Relaxed surfaces of TeGe2Al2O10 (P42/mnm)

Miller indices refer to the conventional cell with roughly a = 4.4 Å, c = 14.5 Å. A slab's termination, or an adsorbate's site, needn't be the most stable one. Unless it was free, the lattice is the bulk crystal's, which may come from another functional.

A (100) slab (12 Al, 12 Ge, 60 O and 6 Te atoms), relaxed in r2SCAN+rVV10:
90
Lattice="4.4125 0 0 0 14.5221 0 0 0 27.0349" pbc="T T F"
O 0.729 1.459 7.013
O 0.646 4.301 6.988
O 0.633 7.261 7.034
O 0.646 10.221 6.988
O 0.729 13.063 7.013
Al 0.13 5.815 7.855
Al 0.13 8.707 7.855
Te 0.125 0 8.033
Ge 0.147 3.032 8.051
Ge 0.147 11.49 8.051
O 3.453 7.261 8.736
O 3.449 1.442 8.751
O 3.444 4.333 8.788
O 3.444 10.189 8.788
O 3.449 13.08 8.751
O 1.281 5.745 9.341
O 1.281 8.777 9.341
O 1.364 0 9.425
O 1.335 2.842 9.392
O 1.335 11.68 9.392
Te 2.191 7.261 10.122
Ge 2.247 4.282 10.202
Ge 2.247 10.24 10.202
Al 2.261 1.477 10.254
Al 2.261 13.045 10.254
O 3.131 0 11.045
O 3.089 5.791 11.037
O 3.089 8.731 11.037
O 3.137 2.879 11.062
O 3.137 11.643 11.062
O 0.914 4.356 11.547
O 0.879 7.261 11.538
O 0.914 10.166 11.547
O 0.92 1.459 11.585
O 0.92 13.064 11.585
Ge 0.037 2.992 12.427
Al 0.02 5.784 12.364
Al 0.02 8.738 12.364
Ge 0.037 11.53 12.427
Te 0.037 0 12.459
O 3.588 7.261 13.223
O 3.558 1.471 13.29
O 3.561 4.376 13.263
O 3.561 10.146 13.263
O 3.558 13.051 13.29
O 1.352 5.79 13.745
O 1.352 8.732 13.745
O 1.382 0 13.812
O 1.355 2.885 13.771
O 1.355 11.637 13.771
Ge 2.243 4.269 14.608
Te 2.244 7.261 14.576
Ge 2.243 10.253 14.608
Al 2.226 1.477 14.671
Al 2.226 13.045 14.671
O 3.127 5.803 15.45
O 3.127 8.72 15.45
O 3.086 0 15.497
O 3.12 2.905 15.487
O 3.12 11.617 15.487
O 0.883 1.47 15.998
O 0.931 4.382 15.972
O 0.925 7.261 15.99
O 0.931 10.14 15.972
O 0.883 13.052 15.998
Ge 0.04 2.979 16.833
Al 0.055 5.784 16.781
Al 0.055 8.738 16.781
Ge 0.04 11.543 16.833
Te 4.398 0 16.913
O 3.541 4.419 17.643
O 3.57 7.261 17.61
O 3.541 10.103 17.643
O 3.487 1.516 17.694
O 3.487 13.006 17.694
O 1.238 2.928 18.247
O 1.238 11.594 18.247
O 1.247 0 18.298
O 1.243 5.819 18.284
O 1.243 8.703 18.284
Ge 2.354 4.229 18.984
Te 2.332 7.261 19.002
Ge 2.354 10.293 18.984
Al 2.337 1.446 19.18
Al 2.337 13.076 19.18
O 2.839 0 20.001
O 2.852 2.96 20.047
O 2.935 5.802 20.022
O 2.935 8.72 20.022
O 2.852 11.562 20.047

A (100) slab (20 Al, 20 Ge, 100 O and 10 Te atoms), relaxed in r2SCAN+rVV10 with the first 60 atoms held:
150
Lattice="4.4125 0 0 0 14.5221 0 0 0 35.8598" pbc="T T F"
O 1.334 2.888 13.749
O 1.334 11.634 13.749
O 1.356 0 13.771
O 1.339 5.79 13.753
O 1.339 8.732 13.753
Al 2.206 1.479 14.621
Ge 2.206 4.266 14.621
Te 2.206 7.261 14.621
Ge 2.206 10.256 14.621
Al 2.206 13.043 14.621
O 3.056 0 15.47
O 3.078 2.888 15.492
O 3.074 5.79 15.488
O 3.074 8.732 15.488
O 3.078 11.634 15.492
O 0.868 1.471 15.959
O 0.872 4.373 15.955
O 0.85 7.261 15.977
O 0.872 10.149 15.955
O 0.868 13.051 15.959
Te 0 0 16.827
Ge 0 2.995 16.827
Al 0 5.782 16.827
Al 0 8.74 16.827
Ge 0 11.527 16.827
O 3.545 1.471 17.694
O 3.541 4.373 17.699
O 3.563 7.261 17.677
O 3.541 10.149 17.699
O 3.545 13.051 17.694
O 1.356 0 18.183
O 1.334 2.888 18.161
O 1.339 5.79 18.165
O 1.339 8.732 18.165
O 1.334 11.634 18.161
Al 2.206 1.479 19.033
Ge 2.206 4.266 19.033
Te 2.206 7.261 19.033
Ge 2.206 10.256 19.033
Al 2.206 13.043 19.033
O 3.056 0 19.883
O 3.078 2.888 19.905
O 3.074 5.79 19.901
O 3.074 8.732 19.901
O 3.078 11.634 19.905
O 0.868 1.471 20.372
O 0.872 4.373 20.367
O 0.85 7.261 20.389
O 0.872 10.149 20.367
O 0.868 13.051 20.372
Te 0 0 21.239
Ge 0 2.995 21.239
Al 0 5.782 21.239
Al 0 8.74 21.239
Ge 0 11.527 21.239
O 3.545 1.471 22.107
O 3.541 4.373 22.111
O 3.563 7.261 22.089
O 3.541 10.149 22.111
O 3.545 13.051 22.107
O 0.699 1.462 7.005
O 0.615 4.308 6.989
O 0.598 7.261 7.039
O 0.615 10.214 6.989
O 0.699 13.06 7.005
Al 0.097 5.818 7.865
Al 0.097 8.704 7.865
Te 0.093 0 8.02
Ge 0.116 3.037 8.048
Ge 0.116 11.485 8.048
O 3.417 1.443 8.741
O 3.417 13.079 8.741
O 3.414 4.337 8.791
O 3.425 7.261 8.752
O 3.414 10.185 8.791
O 1.254 5.748 9.348
O 1.254 8.774 9.348
O 1.33 0 9.412
O 1.305 2.848 9.386
O 1.305 11.675 9.386
Te 2.162 7.261 10.14
Al 2.23 1.481 10.237
Ge 2.215 4.288 10.205
Ge 2.215 10.234 10.205
Al 2.23 13.041 10.237
O 3.096 0 11.027
O 3.105 2.88 11.058
O 3.059 5.791 11.052
O 3.059 8.731 11.052
O 3.105 11.642 11.058
O 0.88 4.363 11.547
O 0.88 10.159 11.547
O 0.89 1.462 11.565
O 0.845 7.261 11.551
O 0.89 13.06 11.565
Te 0.009 0 12.424
Ge 0.007 3.001 12.417
Al 4.403 5.79 12.391
Al 4.403 8.733 12.391
Ge 0.007 11.521 12.417
O 3.54 1.468 13.274
O 3.537 4.371 13.279
O 3.562 7.261 13.261
O 3.537 10.151 13.279
O 3.54 13.054 13.274
O 1.355 0 22.599
O 1.33 2.89 22.581
O 1.333 5.793 22.586
O 1.333 8.729 22.586
O 1.33 11.632 22.581
Ge 2.213 4.26 23.443
Te 2.216 7.261 23.436
Ge 2.213 10.262 23.443
Al 2.197 1.472 23.469
Al 2.197 13.051 23.469
O 3.051 0 24.309
O 3.086 2.898 24.313
O 3.097 5.799 24.295
O 3.097 8.723 24.295
O 3.086 11.625 24.313
O 0.852 1.47 24.808
O 0.898 4.381 24.802
O 0.89 7.261 24.833
O 0.898 10.141 24.802
O 0.852 13.052 24.808
Al 0.023 5.78 25.623
Al 0.023 8.742 25.623
Te 4.368 0 25.72
Ge 0.009 2.973 25.655
Ge 0.009 11.549 25.655
O 3.537 7.261 26.448
O 3.46 1.513 26.512
O 3.511 4.413 26.474
O 3.511 10.109 26.474
O 3.46 13.009 26.512
O 1.219 0 27.108
O 1.208 2.924 27.069
O 1.211 5.818 27.119
O 1.211 8.704 27.119
O 1.208 11.598 27.069
Ge 2.322 4.224 27.812
Te 2.299 7.261 27.84
Ge 2.322 10.298 27.812
Al 2.303 1.443 27.995
Al 2.303 13.079 27.995
O 2.804 0 28.821
O 2.821 2.953 28.871
O 2.905 5.799 28.854
O 2.905 8.723 28.854
O 2.821 11.569 28.871
